Relaxed structures: P-6m2 WC(10-10) on P-4m2 AlInAs2(112) [zincblende (110)]

6 cells of WC(10-10) on 1 of AlInAs2(112), with [1-210] along [1-10]; the film is strained by +0.8% and −2.2% in the plane and +0.5% along its normal. The learned potential PET-MAD placed the film on the substrate, for up to three pairs of terminations. DFT then relaxed up to 6 Å on each side of the interface, with the rest of the substrate held and the rest of the film rigid, and the same atoms of each slab alone.

The interface (11 Al, 22 As, 30 C, 11 In and 30 W atoms), relaxed in r2SCAN+rVV10:
104
Lattice="5.8546 0 0 0 8.3105 0 0 0 48" pbc="T T F"
As 4.309 1.824 7.163
As 4.106 6.201 7.338
In 5.434 4.046 7.925
Al 5.421 8.14 7.97
In 2.947 1.926 9.441
Al 2.928 6.101 9.494
As 1.459 8.08 9.488
As 1.482 4.103 9.681
As 4.375 6.022 11.529
As 4.35 2.053 11.697
Al 5.842 4.028 11.659
In 5.83 8.201 11.665
As 1.464 3.958 13.623
Al 2.927 1.97 13.712
In 2.927 6.125 13.712
As 1.464 8.292 13.801
As 4.391 1.895 15.701
In 0 4.063 15.79
Al 0 8.218 15.79
As 4.391 6.23 15.879
As 1.464 8.144 17.778
In 2.927 2.001 17.867
Al 2.927 6.156 17.867
As 1.464 4.168 17.956
Al 0 4.093 19.945
As 4.391 6.081 19.856
In 0 8.249 19.945
As 4.391 2.106 20.034
As 1.464 4.019 21.934
Al 2.927 2.031 22.023
In 2.927 6.187 22.023
As 1.464 0.043 22.112
As 4.375 1.93 24.02
In 5.807 4.108 24.087
Al 5.853 8.281 24.068
As 4.402 6.306 24.193
As 1.436 8.175 26.056
In 2.899 2.009 26.192
As 1.552 4.221 26.153
Al 2.918 6.214 26.164
As 4.456 5.878 28.091
In 5.699 8.287 28.107
As 4.591 2.472 28.164
Al 0.648 4.23 28.396
C 3.895 2.767 29.99
C 0.962 2.855 30.015
C 0.951 5.512 30.007
C 3.88 5.592 29.971
C 0.927 0.017 30.086
C 3.841 0.024 30.18
W 2.394 1.396 30.762
W 5.331 1.402 30.8
W 2.402 4.178 30.768
W 5.335 4.182 30.827
W 2.395 6.961 30.764
W 5.33 6.958 30.804
C 2.416 2.792 32.445
C 2.414 5.566 32.445
C 2.399 0.024 32.468
C 5.33 0.023 32.484
C 5.334 2.788 32.47
C 5.33 5.568 32.471
W 0.945 1.409 33.303
W 3.867 1.409 33.304
W 0.951 4.179 33.297
W 3.866 4.179 33.301
W 0.945 6.949 33.304
W 3.865 6.949 33.305
C 0.944 0.023 34.982
C 3.871 0.023 34.982
C 0.944 2.793 34.982
C 3.871 2.793 34.982
C 0.944 5.563 34.982
C 3.871 5.563 34.982
W 2.405 1.41 35.824
W 5.332 1.41 35.824
W 2.405 4.18 35.824
W 5.332 4.18 35.824
W 2.405 6.95 35.824
W 5.332 6.95 35.824
C 2.403 0.024 37.51
C 5.33 0.024 37.51
C 2.403 2.794 37.51
C 5.33 2.794 37.51
C 2.403 5.564 37.51
C 5.33 5.564 37.51
W 0.939 1.411 38.364
W 3.866 1.411 38.364
W 0.939 4.181 38.364
W 3.866 4.181 38.364
W 0.939 6.951 38.364
W 3.866 6.951 38.364
C 0.932 0.023 40.075
C 3.86 0.023 40.075
C 0.932 2.793 40.075
C 3.86 2.793 40.075
C 0.932 5.564 40.075
C 3.86 5.564 40.075
W 2.396 1.41 40.811
W 5.324 1.41 40.811
W 2.396 4.18 40.811
W 5.324 4.18 40.811
W 2.396 6.95 40.811
W 5.324 6.95 40.811

The strained slab of P-6m2 WC(10-10) alone (30 C and 30 W atoms), relaxed in r2SCAN+rVV10:
60
Lattice="5.8546 0 0 0 8.3105 0 0 0 24" pbc="T T F"
C 0.95 0.03 6.636
C 3.878 0.03 6.636
C 0.95 2.8 6.636
C 3.878 2.8 6.636
C 0.95 5.57 6.636
C 3.878 5.57 6.636
W 2.414 1.415 7.265
W 5.341 1.415 7.265
W 2.414 4.185 7.265
W 5.341 4.185 7.265
W 2.414 6.955 7.265
W 5.341 6.955 7.265
C 2.414 0.03 8.982
C 5.341 0.03 8.982
C 2.414 2.8 8.982
C 5.341 2.8 8.982
C 2.414 5.57 8.982
C 5.341 5.57 8.982
W 0.95 1.415 9.816
W 3.878 1.415 9.816
W 0.95 4.185 9.816
W 3.878 4.185 9.816
W 0.95 6.955 9.816
W 3.878 6.955 9.816
C 0.952 0.029 11.498
C 3.879 0.029 11.498
C 0.952 2.799 11.498
C 3.879 2.799 11.498
C 0.952 5.569 11.498
C 3.879 5.569 11.498
W 2.412 1.416 12.34
W 5.34 1.416 12.34
W 2.412 4.186 12.34
W 5.34 4.186 12.34
W 2.412 6.956 12.34
W 5.34 6.956 12.34
C 2.411 0.03 14.026
C 5.338 0.03 14.026
C 2.411 2.8 14.026
C 5.338 2.8 14.026
C 2.411 5.57 14.026
C 5.338 5.57 14.026
W 0.947 1.417 14.88
W 3.874 1.417 14.88
W 0.947 4.187 14.88
W 3.874 4.187 14.88
W 0.947 6.958 14.88
W 3.874 6.958 14.88
C 0.94 0.029 16.591
C 3.868 0.029 16.591
C 0.94 2.8 16.591
C 3.868 2.8 16.591
C 0.94 5.57 16.591
C 3.868 5.57 16.591
W 2.404 1.416 17.327
W 5.332 1.416 17.327
W 2.404 4.186 17.327
W 5.332 4.186 17.327
W 2.404 6.956 17.327
W 5.332 6.956 17.327
